Relaxed structures: AuBi on amorphous SiO2

The learned potential PET-MAD made the oxide and the electrode by melting and quenching. DFT then relaxed the atoms toward forces of 0.1 eV/Å.

A periodic stack of oxide and electrode (Au23Bi23O68Si34), relaxed in r2SCAN:
148
Lattice="10.5 0 0 0 10.5 0 0 0 26.2599" pbc="T T T"
Si 5.375 1.597 0.038
Si 2.224 7.822 0.136
O 6.504 8.203 0.209
O 3.949 2.268 0.348
O 1.751 6.27 0.255
Si 5.038 8.954 0.351
O 8.977 9.352 0.361
O 8.281 3.699 0.566
Si 2.752 3.085 1.055
Si 7.889 8.41 1.073
O 6.436 1.904 1.212
O 1.82 8.771 1.393
O 8.697 7.075 1.598
Si 7.791 2.619 1.742
O 1.745 2.126 1.873
O 4.686 9.108 1.913
O 8.881 1.453 2.114
O 3.385 4.168 2.096
O 7.355 9.12 2.417
Si 1.567 9.379 2.9
O 10.488 9.88 2.896
Si 5.844 9.261 2.99
Si 8.985 6.707 3.149
O 7.412 3.303 3.18
O 2.342 0.227 3.444
Si 9.56 0.652 3.385
Si 1.709 1.748 3.448
O 10.149 5.601 3.618
O 5.833 0.212 3.673
Si 3.521 4.149 3.722
O 2.171 8.188 3.846
O 7.595 6.26 3.861
O 0.186 1.667 4.02
O 5.561 8.056 3.999
O 2.52 2.936 4.226
O 5.005 3.707 4.162
O 9.657 7.812 4.208
O 3.226 5.659 4.274
O 8.399 0.262 4.49
Si 6.523 3.323 4.555
Si 2.719 7.081 4.906
Si 6.82 0.373 4.96
Si 10.32 6.523 5.03
O 6.587 1.914 5.396
Si 7.574 5.95 5.475
O 7.078 4.424 5.605
Si 5.533 8.139 5.602
O 1.295 6.676 5.667
O 3.923 7.738 5.86
O 6.232 9.636 5.938
O 9.115 6.077 6.058
O 6.522 6.983 6.188
Bi 3.672 2.123 7.425
Bi 0.713 2.811 8.07
Bi 9.51 9.99 8.33
Bi 3.921 4.877 8.755
Au 0.988 5.429 8.87
Bi 1.397 8.22 8.862
Au 5.67 2.702 9.439
Bi 5.266 10.464 9.725
Bi 7.555 8.085 10.057
Au 2.694 2.64 10.192
Au 0.018 1.231 10.298
Au 2.475 10.312 10.276
Bi 9.09 5.041 10.483
Au 6.209 5.033 10.798
Bi 7.819 2.019 11.126
Au 0.982 6.666 11.411
Bi 9.982 9.176 11.519
Bi 3.404 4.933 11.99
Au 6.753 9.97 12.121
Au 5.432 7.408 12.307
Au 1.091 2.463 12.488
Bi 3.778 1.158 12.573
Bi 2.938 8.447 12.569
Au 5.934 3.296 13.03
Bi 0.099 4.894 13.406
Bi 7.631 5.971 13.363
Au 8.403 8.817 14.121
Bi 10.437 0.56 14.541
Bi 7.249 1.274 14.49
Au 2.595 3.681 14.517
Au 4.979 5.477 14.52
Au 5.662 9.224 14.555
Au 2.436 6.581 15.069
Au 0.329 8.322 15.257
Au 2.905 9.301 15.327
Au 7.176 4.214 15.842
Au 4.941 2.538 15.856
Au 8.545 6.819 16.192
Au 2.466 1.306 16.342
Bi 5.867 7.299 16.619
Au 0.992 3.525 16.878
Bi 4.968 0.007 16.988
Bi 3.684 4.855 17.01
Bi 0.582 6.275 17.337
Bi 10.381 1.019 17.551
Bi 8.891 3.706 17.91
O 3.294 10.026 20.033
O 3.315 2.388 20.206
O 4.615 4.874 20.229
O 7.817 0.735 20.336
O 4.963 7.633 20.363
O 9.916 9.43 20.506
Si 2.916 0.938 20.824
O 5.786 2.593 20.791
Si 4.481 9.156 20.777
Si 4.376 3.405 20.932
O 5.58 10.369 20.855
O 1.31 0.882 20.988
Si 6.483 1.196 21.161
Si 4.889 6.192 21.184
Si 8.576 10.09 21.207
Si 0.349 10.257 21.607
O 7.513 9.043 21.866
O 6.193 5.747 22.121
O 3.606 6.253 22.191
O 9.515 0.388 22.323
O 3.67 0.932 22.298
O 3.922 8.882 22.281
O 3.837 3.713 22.454
O 7.042 1.429 22.681
O 1.141 9.346 22.67
Si 3.543 5.081 23.322
Si 4.072 10.162 23.255
Si 6.907 8.947 23.392
O 5.656 10 23.687
Si 6.258 5.948 23.781
O 6.253 7.556 23.814
O 2.12 5.158 24.093
Si 7.388 1.941 24.174
O 8.39 3.212 24.17
O 8.286 9.09 24.213
O 4.839 5.321 24.313
Si 1.396 9.6 24.251
O 2.908 10.223 24.399
O 7.491 5.453 24.751
O 5.965 2.227 24.916
O 0.138 10.433 24.861
O 1.407 8.222 25.056
O 8.174 0.922 25.161
Si 9.079 10.099 25.19
Si 8.599 4.349 25.32
O 10.139 4.95 25.308
Si 1.278 5.065 25.503
O 3.821 8.043 26.045
O 5.166 10.496 26.135
O 1.819 3.717 26.179

A periodic stack of oxide and electrode (Au23Bi23O68Si34), relaxed in r2SCAN:
148
Lattice="10.5 0 0 0 10.5 0 0 0 27.2294" pbc="T T T"
O 1.13 6.657 0.023
O 3.382 0.801 0.163
O 2.38 4.36 0.682
O 5.01 9.345 0.92
O 9.746 8.323 1.136
Si 6.403 8.552 1.062
Si 0.228 7.049 1.322
O 7.546 9.624 1.435
Si 3.97 10.481 1.397
O 9.889 5.683 1.591
O 9.776 0.357 2.034
O 1.399 2.107 1.986
O 2.707 9.666 2.013
Si 2.146 3.573 2.104
Si 9.011 9.43 2.084
O 6.239 7.397 2.225
O 4.694 1.081 2.348
O 9.602 3.079 2.476
O 1.158 7.53 2.575
Si 10.459 1.687 2.666
Si 10.082 4.607 2.794
O 3.526 3.332 2.904
O 3.681 7.342 2.927
O 1.19 4.493 3.043
Si 2.444 8.402 2.987
Si 5.169 7.727 3.393
Si 4.269 2.051 3.563
O 8.779 8.846 3.592
O 5.285 9.365 3.697
O 9.36 5.33 4.013
O 0.201 1.243 4.225
O 5.505 2.668 4.432
O 2.321 9.076 4.458
O 3.331 1.172 4.551
O 8.24 2.685 4.689
O 5.429 7.402 4.99
O 6.971 4.935 5.081
Si 6.774 3.294 5.169
Si 8.544 8.745 5.201
Si 8.495 5.541 5.346
Si 5.541 9.043 5.299
Si 2.899 10.322 5.342
Si 0.08 0.605 5.716
O 8.568 7.156 5.661
O 7.083 9.355 5.696
O 9.683 9.738 5.822
O 4.287 9.757 6.079
O 1.599 0.267 6.239
Si 8.755 2.898 6.264
O 9.188 4.489 6.437
O 9.866 1.786 6.636
O 7.149 2.855 6.749
Bi 5.948 10.085 9.102
Bi 9.125 0.332 9.736
Bi 8.333 7.678 9.829
Bi 2.154 2.625 9.94
Bi 1.74 9.929 10.021
Bi 1.257 5.749 10.405
Bi 6.574 4.728 10.522
Au 5.577 7.73 10.499
Au 4.636 2.712 11.114
Au 6.899 1.232 11.219
Au 2.987 7.8 11.384
Au 4.369 10.285 11.408
Au 9.228 5.362 11.516
Au 8.505 9.417 12.074
Au 0.746 3.553 12.264
Au 2.226 1.11 12.436
Au 4.698 5.666 12.476
Au 7.21 6.993 12.771
Au 1.051 9.123 13.043
Bi 7.94 3.32 13.146
Bi 10.02 1.024 13.542
Bi 2.013 6.349 13.658
Bi 3.409 3.334 13.835
Bi 6.596 0.363 14.037
Bi 4.714 8.322 14.14
Au 10.026 4.892 14.377
Bi 9.27 7.94 14.432
Au 3.509 0.479 14.819
Bi 6.352 5.284 15.154
Au 2.12 8.711 15.642
Au 5.467 2.494 15.762
Au 1.623 4.136 16.007
Au 8.136 9.851 16.211
Bi 10.194 1.466 16.639
Au 6.038 7.644 16.677
Bi 8.937 4.71 16.975
Au 0.679 6.492 17.034
Au 5.264 10.476 17.095
Au 3.418 6.831 17.2
Bi 2.799 1.343 17.448
Bi 3.955 4.191 17.55
Au 8.681 7.461 17.718
Bi 0.436 9.178 17.932
Bi 7.423 1.608 17.957
Bi 3.571 9.032 18.837
Bi 6.86 9.118 19.053
O 10.415 3.636 19.931
O 2.175 2.618 20.873
O 4.65 1.383 21.012
O 5.773 6.149 20.957
O 0.064 1.043 21.123
Si 0.573 2.587 21.053
O 8.259 4.757 21.05
Si 9.869 4.615 21.162
O 10.303 8.781 21.199
Si 3.63 2.592 21.539
O 4.335 4.025 21.534
O 10.455 6.109 21.491
Si 7.243 5.869 21.661
O 8.118 7.227 21.79
Si 9.727 7.473 21.995
Si 10.455 10.198 22.027
Si 5.017 5.324 22.195
O 0.003 3.558 22.267
Si 4.627 0.729 22.526
O 3.916 9.781 22.671
O 9.081 10.209 22.926
O 3.567 1.915 23.041
O 6.481 5.17 22.967
O 1.284 10.064 22.951
O 3.914 5.992 23.146
O 6.015 0.808 23.349
O 9.881 7.856 23.598
Si 2.634 9.546 23.673
O 2.549 7.986 24.088
Si 8.947 9.1 24.14
O 7.503 8.409 24.391
O 10.192 2.039 24.459
Si 3.593 6.812 24.511
Si 6.126 0.926 24.979
O 4.992 7.502 24.975
O 2.931 10.394 25.004
O 7.607 1.481 25.376
Si 6.257 8.392 25.434
O 9.377 10.035 25.42
Si 9.213 1.176 25.497
O 4.837 1.779 25.493
O 2.935 5.809 25.621
O 5.875 9.954 25.597
O 2.133 2.274 25.693
Si 0.575 2.696 25.716
Si 3.334 1.209 25.851
O 0.672 4.313 25.937
Si 1.79 5.277 26.674
O 10.036 1.882 26.765
O 6.729 7.837 26.88

A periodic stack of oxide and electrode (Au23Bi23O68Si34), relaxed in r2SCAN:
148
Lattice="10.5 0 0 0 10.5 0 0 0 27.4742" pbc="T T T"
Si 2.624 5.815 0.191
Si 1.157 10.036 0.385
O 0.224 2.595 0.622
Si 10.424 7.102 0.637
O 1.098 5.979 0.746
O 0.56 8.578 0.671
O 6.242 8.918 1.068
O 3.49 4.95 1.283
Si 3.628 3.315 1.378
O 1.177 0.427 1.74
O 9.289 7.083 1.776
Si 0.893 2.014 2
O 4.929 2.724 2.141
O 2.312 2.778 2.164
O 6.811 0.768 2.419
Si 6.5 9.646 2.471
Si 5.974 1.99 3.145
O 4.99 9.569 3.117
Si 8.899 7.626 3.238
O 7.762 8.824 3.169
O 10.392 2.212 3.265
O 6.829 3.179 3.84
O 8.356 6.332 4.041
O 10.334 7.982 3.971
O 2.768 0.659 4.306
Si 4.262 10.448 4.273
O 5.247 1.235 4.404
Si 10.074 2.671 4.808
O 10.107 4.311 4.796
O 4.214 5.268 5.158
Si 9.07 5.5 5.241
O 1.843 6.353 5.252
Si 0.596 7.421 5.312
Si 7.223 3.351 5.422
O 4.111 9.329 5.426
O 8.573 2.342 5.455
Si 2.302 1.38 5.732
O 0.767 1.94 5.667
O 1.269 8.749 5.943
O 3.277 2.659 5.966
O 7.823 4.767 5.952
O 9.919 6.596 6.107
Si 4.255 3.938 6.184
Si 3.187 6.136 6.179
O 5.79 3.327 6.26
Si 2.81 9.094 6.379
O 2.533 0.176 6.861
O 3.329 7.602 6.947
O 3.422 4.906 7.298
Bi 7.174 8.721 9.525
Bi 1.217 6.415 9.583
Bi 7.761 2.848 9.73
Bi 4.586 2.774 9.819
Bi 10.324 9.239 9.793
Bi 6.176 5.756 9.856
Bi 0.442 2.076 9.982
Au 6.282 0.674 10.492
Au 3.637 6.39 10.985
Au 4.652 9.032 11.021
Au 3.013 0.731 11.079
Au 10.456 4.615 11.176
Au 2.537 3.524 11.523
Au 2.094 8.502 11.888
Au 7.678 4.658 12.027
Au 8.402 9.784 12.049
Au 6.711 7.409 12.184
Au 0.569 0.24 12.34
Au 9.029 2.159 12.287
Bi 10.092 7.233 12.417
Bi 5.906 9.976 13.679
Au 4.51 6.888 13.769
Bi 3.741 4.162 13.953
Bi 6.646 2.704 14.07
Bi 0.37 3.789 14.06
Bi 2.666 0.473 14.296
Bi 7.094 5.837 14.639
Au 8.512 8.482 14.637
Bi 1.959 7.422 14.793
Bi 9.68 0.642 14.865
Au 9.934 6.103 15.427
Au 4.414 8.812 15.848
Au 2.274 2.775 16.001
Au 1.236 9.81 16.435
Au 7.063 10.036 16.407
Au 4.369 6.221 16.896
Bi 7.2 2.284 17.083
Au 6.763 7.513 17.311
Au 4.605 3.486 17.394
Au 4.808 0.678 17.49
Bi 1.882 5.191 17.479
Bi 9.444 8.298 17.478
Bi 9.176 5.142 17.961
Bi 3.111 8.906 18.335
Bi 2.288 1.371 18.402
Bi 6.273 5.23 18.816
O 7.728 1.831 20.29
O 10.118 3.015 20.659
O 10.228 0.354 20.805
Si 9.26 1.664 20.973
O 0.294 8.145 21.046
O 0.858 5.383 21.351
O 6.068 0.394 21.789
Si 7.022 1.713 21.807
Si 0.034 4.043 21.838
Si 0.023 9.579 21.812
Si 0.839 6.901 21.98
O 8.55 1.651 22.455
O 2.307 7.352 22.525
O 9.216 4.605 22.632
O 9.138 9.463 22.631
O 6.202 2.794 22.735
O 4.064 9.319 22.845
O 1.359 9.769 22.768
O 0.822 3.117 22.934
Si 5.405 10.183 23.111
O 10.313 6.876 23.242
Si 2.585 8.779 23.278
O 6.655 9.299 23.689
Si 9.594 5.575 23.887
Si 8.254 9.577 23.963
O 4.972 0.918 24.09
Si 5.591 2.428 24.221
Si 0.72 3.297 24.553
O 8.403 0.495 24.704
O 8.289 5.978 24.74
O 4.535 3.511 24.782
O 0.252 4.84 24.766
O 2.554 8.555 24.894
O 8.859 8.52 24.999
O 2.118 2.811 25.17
O 6.705 2.341 25.387
O 10.145 2.454 25.396
Si 8.411 7.211 25.795
Si 7.561 1.096 25.942
Si 3.352 3.535 25.892
O 4.808 8.82 26.18
O 2.832 5.021 26.26
Si 3.24 8.612 26.372
O 7.033 7.571 26.531
O 6.739 10.358 26.522
O 0.237 0.311 26.783
O 9.627 6.806 26.754
Si 10.065 1.781 26.857
Si 6.213 8.91 26.942
O 8.486 1.641 27.141
O 2.628 9.85 27.218
O 3.719 2.796 27.298
O 3.108 7.305 27.315

A periodic stack of oxide and electrode (Au23Bi23O68Si34), relaxed in r2SCAN:
148
Lattice="10.5 0 0 0 10.5 0 0 0 26.6094" pbc="T T T"
O 6.259 4.767 0.108
Si 7.536 3.774 0.16
Si 4.726 5.19 0.432
O 0.296 2.591 0.624
O 8.902 4.512 0.62
O 2.85 1.831 0.699
O 8.817 9.303 1.028
O 7.311 2.579 1.239
O 0.909 5.098 1.218
Si 10.253 3.96 1.312
O 4.59 6.583 1.257
Si 3.575 7.842 1.269
O 4.116 4.052 1.397
Si 3.714 2.565 1.839
O 2.141 7.373 1.856
O 5.045 1.674 2.043
O 9.974 7.147 1.966
Si 0.901 6.406 2.183
O 4.191 9.02 2.184
Si 9.307 8.554 2.377
Si 6.527 2.073 2.564
O 9.957 3.761 2.904
O 2.764 2.706 3.139
O 10.465 9.28 3.248
O 7.382 0.89 3.325
O 7.98 8.469 3.297
O 6.296 3.221 3.705
O 0.899 5.841 3.716
O 7.205 5.957 3.682
O 0.643 1.169 3.805
Si 4.455 9.201 3.753
O 4.88 0.205 4.197
Si 0.048 4.543 4.212
Si 7.037 7.521 4.18
O 5.546 8.109 4.235
Si 1.774 2.223 4.306
O 3.044 9.078 4.544
Si 0.12 10.296 4.491
Si 7.812 0.723 4.909
O 1.042 3.509 4.973
O 9.319 4.998 5.167
Si 7.809 5.57 5.181
O 9.171 10.451 5.152
Si 6.533 3.085 5.312
O 2.639 1.357 5.355
O 7.913 2.237 5.49
Si 2.667 10.241 5.639
O 7.651 7.134 5.681
Si 5.196 0.57 5.773
O 1.078 9.886 5.765
O 6.797 4.545 5.934
O 6.71 10.465 5.861
O 5.331 2.189 5.968
O 4.013 10.3 6.621
Bi 8.899 10.301 8.659
Bi 9.024 3.105 8.88
Bi 0.909 5.401 9.214
Bi 8.495 6.997 9.571
Bi 2.04 8.233 9.694
Bi 5.951 0.34 9.835
Bi 5.106 7.703 9.774
Bi 2.879 1.181 9.97
Au 7.034 4.684 9.975
Au 0.34 0.166 10.642
Au 2.676 3.771 11.063
Au 5.251 2.791 11.336
Au 0.061 2.915 11.321
Au 7.908 2.413 11.371
Au 4.919 5.603 11.599
Bi 8.282 9.792 11.633
Au 1.527 6.256 11.777
Au 3.917 9.444 11.813
Au 7.639 6.847 12.376
Au 2.018 0.832 12.785
Au 6.765 4.345 13.443
Bi 9.859 5.19 13.389
Bi 1.253 8.522 13.577
Bi 3.749 3.66 13.936
Bi 4.937 7.62 13.889
Bi 4.92 0.476 14.057
Bi 7.852 1.763 14.134
Au 0.122 2.409 14.078
Au 2.526 6.099 14.429
Bi 8.642 8.786 14.705
Au 7.42 6.321 15.422
Bi 2.19 1.136 15.671
Au 10.472 6.685 15.707
Au 9.764 0.727 16.181
Bi 6.138 3.786 16.176
Au 5.704 9.453 16.261
Bi 1.088 4.213 16.515
Au 3.438 7.771 16.507
Au 1.078 9.164 16.598
Au 7.05 1.247 17.181
Au 8.939 3.299 17.265
Bi 5.681 6.855 17.772
Au 9.104 9.095 17.805
Bi 8.898 6.119 18.021
Bi 1.592 6.824 18.313
Bi 6.673 9.536 18.924
O 4.947 3.753 19.543
O 2.619 2.029 20.466
O 7.491 2.991 20.563
O 10.333 3.032 20.621
Si 3.723 3.283 20.585
Si 6.07 3.774 20.8
O 2.427 4.322 20.784
O 9.047 0.809 21.038
Si 1.412 3.026 21.084
Si 8.898 2.426 21.207
O 10.459 8.891 21.156
O 6.421 5.287 21.305
O 8.609 6.744 21.426
O 4.886 3.123 21.779
Si 9.753 10.182 21.945
Si 9.588 7.843 22.094
Si 7.379 6.119 22.311
O 1.316 2.77 22.681
O 8.752 9.136 22.747
O 8.71 2.693 22.792
O 0.222 0.376 23.043
O 6.739 7.395 23.073
O 10.425 7.05 23.232
O 2.216 4.998 23.509
O 7.922 5.12 23.452
Si 1.25 3.776 23.927
Si 8.671 3.791 23.975
O 3.329 7.269 24.022
O 5.066 9.256 24.161
O 10.216 4.152 24.295
Si 6.388 8.266 24.389
O 1.126 8.937 24.56
Si 0.474 10.41 24.579
Si 2.721 5.939 24.703
Si 0.383 7.507 24.727
Si 4.202 8.171 25.031
O 7.865 3.23 25.263
O 1.929 3.279 25.294
O 7.427 9.06 25.295
O 1.433 0.837 25.439
O 1.352 6.442 25.438
O 5.554 7.287 25.407
O 9.583 10.392 25.393
O 3.771 5.28 25.728
O 9.6 7.728 25.676
Si 8.84 9.117 26.035
Si 1.597 2.132 26.365
O 3.406 8.494 26.396

A periodic stack of oxide and electrode (Au23Bi23O68Si34), relaxed in r2SCAN:
148
Lattice="10.5 0 0 0 10.5 0 0 0 26.9993" pbc="T T T"
Si 1.062 6.319 0.179
O 1.695 2.037 0.39
Si 0.755 3.378 0.556
O 4.946 8.261 0.616
O 7.685 9.849 0.679
O 1.283 4.864 0.876
O 1.223 9.97 0.897
O 0.6 7.414 1.289
Si 5.951 5.36 1.437
O 7.194 6.47 1.597
O 4.46 5.959 1.668
O 10.173 3.124 1.751
Si 4.289 7.573 1.911
Si 1.318 8.724 1.938
O 6.709 1.063 2.241
O 2.833 8.21 2.195
Si 7.817 10.332 2.188
O 9.314 0.388 2.489
O 6.532 4.534 2.762
Si 7.666 5.742 3.01
O 9.193 5.229 3.067
Si 9.975 3.817 3.205
O 5.162 7.862 3.211
O 7.538 9.127 3.259
O 0.632 9.254 3.33
Si 5.897 1.311 3.593
Si 10.397 0.174 3.691
O 1.095 1.298 3.862
O 4.53 2.129 3.919
O 0.937 3.919 3.946
Si 6.492 8.132 4.058
O 5.484 10.325 4.095
O 9.092 2.883 4.181
O 7.344 6.742 4.236
O 6.946 1.841 4.695
Si 1.288 2.607 4.855
O 9.508 0.399 5.065
Si 4.083 1.951 5.511
Si 9.281 1.97 5.528
O 2.701 2.729 5.605
O 5.895 8.467 5.583
Si 5.368 9.998 5.691
O 3.972 0.351 5.973
O 0.226 2.47 6.081
Si 6.701 1.804 6.307
O 5.27 2.59 6.471
O 6.443 0.24 6.673
O 8.2 2.24 6.736
Bi 3.512 5.666 8.868
Bi 0.077 4.48 9.123
Bi 0.791 1.222 9.316
Bi 6.486 6.642 9.908
Bi 6.392 2.706 9.956
Bi 0.93 7.543 9.965
Bi 5.583 10.075 10.3
Au 2.352 3.609 10.405
Au 3.754 7.77 10.626
Au 9.008 1.872 10.757
Au 8.299 4.695 10.814
Au 2.703 10.265 11.033
Au 10.263 9.78 11.208
Au 4.847 4.84 11.367
Au 7.64 8.747 11.695
Au 0.355 5.505 11.835
Au 1.049 1.758 12.183
Bi 4.061 2.131 12.192
Au 6.915 1.204 12.418
Bi 2.869 6.086 13.121
Au 3.854 8.926 13.304
Bi 9.271 7.239 13.474
Au 9.022 10.393 13.628
Bi 6.139 4.38 13.904
Bi 0.22 3.705 13.982
Bi 6.205 7.734 14.338
Bi 1.637 10.482 14.373
Bi 5.442 0.532 14.807
Au 7.939 2.199 14.827
Au 2.292 7.691 15.416
Au 3.968 2.962 15.496
Au 8.658 4.877 15.497
Au 10.175 8.973 15.707
Au 4.608 5.781 15.845
Au 7.479 9.486 16.198
Bi 1.902 4.839 16.339
Bi 1.635 1.608 16.956
Au 6.657 3.539 16.983
Bi 8.81 6.985 17.273
Bi 8.415 1.335 17.538
Au 4.3 7.932 17.615
Bi 1.625 8.809 17.834
Au 3.848 0.228 17.891
Bi 6.112 5.972 18.35
Bi 6.321 9.628 18.792
Bi 5.482 2.187 19.041
O 9.162 4.524 19.737
O 1.097 3.109 20.132
O 1.056 5.843 20.089
Si 0.208 4.457 20.366
O 2.276 0.681 21.096
O 2.318 8.314 21.164
Si 8.567 4.841 21.28
Si 1.743 6.747 21.312
Si 1.378 2.05 21.364
O 8.458 6.455 21.437
O 9.418 8.893 21.433
O 10.384 1.316 21.547
O 2.885 5.695 21.824
O 7.246 4.118 21.86
O 10.042 4.39 21.905
Si 2.181 9.77 21.963
Si 9.872 10.341 22.104
Si 9.469 7.451 22.234
O 0.503 6.943 22.315
O 2.158 3.081 22.455
O 4.674 3.871 22.7
O 8.479 0.154 22.839
Si 3.126 4.401 22.809
O 0.76 9.829 22.792
Si 6.242 3.59 23.051
O 3.235 9.961 23.174
O 6.585 2.005 23.303
O 9.023 7.361 23.784
Si 7.871 1.202 23.884
O 9.082 2.244 24.223
O 2.871 5.154 24.268
O 6.575 4.352 24.427
O 2.334 7.935 24.449
Si 2.793 9.508 24.674
Si 3.061 6.582 25.046
O 4.636 6.95 25.222
O 7.604 0.371 25.251
O 1.755 0.029 25.424
Si 9.169 7.044 25.364
O 6.59 8.562 25.614
O 4.133 9.535 25.565
Si 9.399 2.474 25.789
O 8.077 5.924 25.808
Si 7.226 4.549 25.887
O 0.062 6.417 25.91
Si 5.075 8.304 26.016
O 9.082 8.55 25.986
O 0.078 3.531 26.08
Si 7.784 9.509 26.127
O 10.001 1.067 26.438
O 8.058 3.216 26.355
O 2.537 6.573 26.578
Si 1.064 0.63 26.781
O 6.04 4.667 26.993

A periodic stack of oxide and electrode (Au23Bi23O68Si34), relaxed in r2SCAN:
148
Lattice="10.5 0 0 0 10.5 0 0 0 25.1639" pbc="T T T"
Si 6.263 5.033 0.277
Si 3.518 6.162 0.425
O 8.656 2.81 0.47
O 2.646 4.831 0.809
Si 3.71 0.458 0.899
O 5.026 5.845 0.866
Si 0.018 7.331 0.931
O 5.058 10.019 0.869
O 7.643 10.191 0.941
O 0.287 5.737 1.027
O 8.901 7.507 0.99
O 3.079 7.47 1.237
O 0.595 3.061 1.286
O 2.435 10.04 1.258
O 7.454 5.2 1.372
Si 1.235 4.549 1.552
Si 9.602 2.557 1.759
O 3.816 1.628 2.031
Si 8.069 6.55 2
O 0.784 8.175 2.107
Si 2.346 8.643 2.051
O 9.462 0.994 2.278
Si 7.967 0.296 2.402
O 7.02 1.579 2.652
O 6.866 7.382 2.683
O 9.113 3.533 2.953
O 9.201 6.257 3.109
O 1.333 4.601 3.172
O 5.32 3.446 3.375
Si 4.123 2.279 3.493
O 3.121 8.964 3.46
O 7.614 9.717 3.587
Si 6.425 2.338 3.945
O 3.125 6.468 3.898
Si 6.977 8.262 4.035
O 2.747 2.685 4.247
O 5.156 1.373 4.455
Si 1.534 3.736 4.532
Si 3.807 7.881 4.473
Si 9.103 3.559 4.572
O 5.42 8.191 4.625
Si 9.34 6.504 4.69
O 7.679 2.766 4.915
O 0.119 3.009 4.954
O 0.401 6.912 5.007
O 8.13 7.585 5.021
Si 1.984 6.447 5.14
O 8.993 5.019 5.279
O 1.932 4.885 5.635
O 2.883 7.669 5.867
Bi 3.823 2.247 7.458
Bi 10.376 9.735 7.85
Bi 7.117 6.384 8.139
Bi 3.971 9.858 8.28
Bi 7.98 2.812 8.581
Au 1.376 1.637 8.691
Bi 7.225 9.637 8.655
Au 9.9 7.229 8.87
Bi 0.378 4.543 9.111
Au 5.534 1.421 9.569
Au 5.879 4.305 9.773
Au 3.173 3.468 9.903
Au 9.559 0.827 10.084
Au 1.74 9.599 10.066
Au 8.245 5.884 10.667
Bi 5.855 7.493 10.917
Au 9.371 3.389 11.186
Au 7.133 10.119 11.554
Au 1.527 4.691 11.728
Bi 3.818 0.504 11.81
Bi 9.927 9.044 11.893
Bi 6.754 2.492 12.026
Bi 2.505 7.594 12.009
Bi 4.334 4.683 12.286
Bi 0.734 1.585 12.595
Bi 9.869 6.004 12.957
Au 6.965 6.052 13.118
Au 4.832 8.918 13.466
Au 3.943 2.372 13.902
Au 8.941 3.115 13.877
Au 1.539 3.906 14.376
Bi 7.383 9.945 14.427
Au 10.41 10.08 14.515
Au 2.341 8.492 14.743
Au 6.897 4.359 15.274
Bi 5.805 7.007 15.472
Au 8.78 7.731 15.549
Au 3.079 5.99 15.717
Bi 4.282 0.37 15.801
Au 9.584 5.088 15.922
Au 10.446 2.153 16.036
Bi 7.662 1.914 16.294
Bi 4.451 3.54 16.397
Bi 1.429 0.029 16.887
Bi 0.753 7.447 16.871
Bi 1.392 4.209 17.26
O 7.198 10.043 19.349
O 9.077 1.429 19.652
O 1.455 1.735 19.834
O 6.357 7.21 19.798
O 6.627 2.219 20.061
O 4.072 2.468 20.06
Si 7.611 0.933 20.19
Si 6.743 8.726 20.242
O 1.033 5.623 20.367
Si 10.429 1.8 20.459
O 5.533 4.679 20.476
Si 5.422 3.069 20.748
Si 2.727 2.045 20.842
Si 6.165 6.082 21.023
O 10.262 3.32 21.075
O 5.681 9.421 21.318
Si 0.981 4.339 21.439
O 7.888 8.554 21.435
O 0.012 0.644 21.565
O 2.27 3.385 21.649
Si 1.29 6.658 21.638
O 2.786 7.223 21.575
O 7.6 5.644 21.672
O 7.6 0.573 21.808
O 3.07 0.83 21.861
O 0.339 7.914 21.983
O 5.244 6.854 22.13
Si 7.005 9.631 22.323
O 5.274 2.817 22.367
O 1.028 5.404 22.698
Si 3.869 7.479 22.748
Si 10.471 0.449 23.143
O 7.649 2.822 23.202
Si 8.162 5.726 23.197
O 3.703 9.059 23.204
Si 2.962 0.02 23.263
Si 10.036 8.168 23.375
O 8.835 7.139 23.454
O 9.475 9.704 23.478
O 1.393 10.377 23.614
Si 6.144 2.602 23.716
O 9.247 4.591 23.687
O 10.107 1.904 23.756
O 6.678 9.267 23.857
O 3.496 6.542 24.019
Si 8.984 3.033 24.063
O 6.833 5.702 24.1
O 6.137 1.14 24.348
O 3.508 0.931 24.515
O 0.504 7.884 24.653
O 5.773 3.561 24.975
Si 6.377 10.259 25.114
